Relaxed surfaces of RhTi3Se6 (P-31m)

Miller indices refer to the conventional cell with roughly a = 6.2 Å, c = 6.0 Å. A slab's termination, or an adsorbate's site, needn't be the most stable one. Unless it was free, the lattice is the bulk crystal's, which may come from another functional.

A (2-1-12) slab (4 Rh, 24 Se and 12 Ti atoms), relaxed in RPBE:
40
Lattice="8.7641 0 0 0 10.7764 0 0 0 22.0502" pbc="T T F"
Se 0.374 0 7.352
Se 0.455 3.547 7.372
Se 0.455 7.23 7.372
Se 3.97 0 7.561
Se 3.96 3.679 7.88
Se 3.96 7.098 7.88
Rh 6.621 0 7.956
Ti 2.074 5.388 8.042
Ti 2.19 1.814 8.068
Ti 2.19 8.962 8.068
Se 6.791 1.877 9.518
Se 6.887 5.388 9.534
Se 6.791 8.899 9.518
Rh 4.271 5.388 9.768
Ti 8.57 0 9.925
Ti 8.643 3.562 10.001
Ti 8.643 7.214 10.001
Se 1.766 1.766 10.46
Se 1.736 5.388 10.471
Se 1.766 9.011 10.46
Se 4.68 0 11.58
Se 4.65 3.622 11.59
Se 4.65 7.154 11.59
Ti 6.537 1.826 12.05
Ti 6.537 8.95 12.05
Ti 6.611 5.388 12.125
Rh 2.146 0 12.282
Se 8.294 0 12.517
Se 8.39 3.511 12.532
Se 8.39 7.266 12.532
Ti 4.342 0 14.008
Ti 4.227 3.574 13.983
Ti 4.227 7.203 13.983
Rh 8.56 5.388 14.094
Se 2.456 1.71 14.17
Se 2.456 9.067 14.17
Se 2.447 5.388 14.489
Se 5.961 1.841 14.678
Se 6.042 5.388 14.698
Se 5.961 8.935 14.678

A (2-1-12) slab with H added as an adsorbate (1 H, 4 Rh, 24 Se and 12 Ti atoms), relaxed in RPBE with the first 20 atoms held:
41
Lattice="8.7641 0 0 0 10.7764 0 0 0 22.0502" pbc="T T F"
Se 0.374 0 6.102
Se 0.455 3.547 6.122
Se 0.455 7.23 6.122
Se 3.97 0 6.311
Se 3.96 3.679 6.63
Se 3.96 7.098 6.63
Rh 6.621 0 6.706
Ti 2.19 1.814 6.818
Ti 2.074 5.388 6.792
Ti 2.19 8.962 6.818
Se 6.791 1.877 8.268
Se 6.887 5.388 8.284
Se 6.791 8.899 8.268
Rh 4.271 5.388 8.518
Ti 8.57 0 8.675
Ti 8.643 3.562 8.751
Ti 8.643 7.214 8.751
Se 1.766 1.766 9.21
Se 1.736 5.388 9.221
Se 1.766 9.011 9.21
Se 4.646 3.617 10.344
Se 4.647 7.154 10.341
Se 4.683 10.774 10.324
Ti 6.542 1.821 10.801
Ti 6.539 8.946 10.794
Ti 6.606 5.382 10.885
Rh 2.154 10.772 11.033
Se 8.371 3.518 11.285
Se 8.371 7.235 11.289
Se 8.301 10.769 11.26
Ti 4.246 3.558 12.746
Ti 4.235 7.206 12.736
Ti 4.359 10.775 12.755
Se 2.472 1.702 12.925
Se 2.472 9.055 12.921
Rh 8.62 5.277 12.968
Se 2.48 5.356 13.287
Se 5.987 1.826 13.427
Se 5.976 8.924 13.422
Se 6.051 5.364 13.459
H 8.684 4.128 14.022

A (2-1-12) slab with H added as an adsorbate (1 H, 4 Rh, 24 Se and 12 Ti atoms), relaxed in RPBE with the first 20 atoms held:
41
Lattice="8.7641 0 0 0 10.7764 0 0 0 22.0502" pbc="T T F"
Se 0.374 0 6.102
Se 0.455 3.547 6.122
Se 0.455 7.23 6.122
Se 3.97 0 6.311
Se 3.96 3.679 6.63
Se 3.96 7.098 6.63
Rh 6.621 0 6.706
Ti 2.19 1.814 6.818
Ti 2.074 5.388 6.792
Ti 2.19 8.962 6.818
Se 6.791 1.877 8.268
Se 6.887 5.388 8.284
Se 6.791 8.899 8.268
Rh 4.271 5.388 8.518
Ti 8.57 0 8.675
Ti 8.643 3.562 8.751
Ti 8.643 7.214 8.751
Se 1.766 1.766 9.21
Se 1.736 5.388 9.221
Se 1.766 9.011 9.21
Se 4.682 0 10.332
Se 4.65 3.626 10.35
Se 4.65 7.15 10.35
Ti 6.537 1.839 10.802
Ti 6.537 8.937 10.802
Ti 6.619 5.388 10.898
Rh 2.151 0 11.037
Se 8.298 0 11.256
Se 8.382 3.515 11.29
Se 8.382 7.261 11.29
Ti 4.242 3.565 12.75
Ti 4.242 7.212 12.75
Ti 4.346 0 12.762
Se 2.468 1.716 12.928
Se 2.468 9.06 12.928
Rh 8.645 5.388 12.961
Se 2.463 5.388 13.26
Se 5.977 1.835 13.426
Se 5.977 8.941 13.426
Se 6.064 5.388 13.468
H 8.731 5.388 14.531
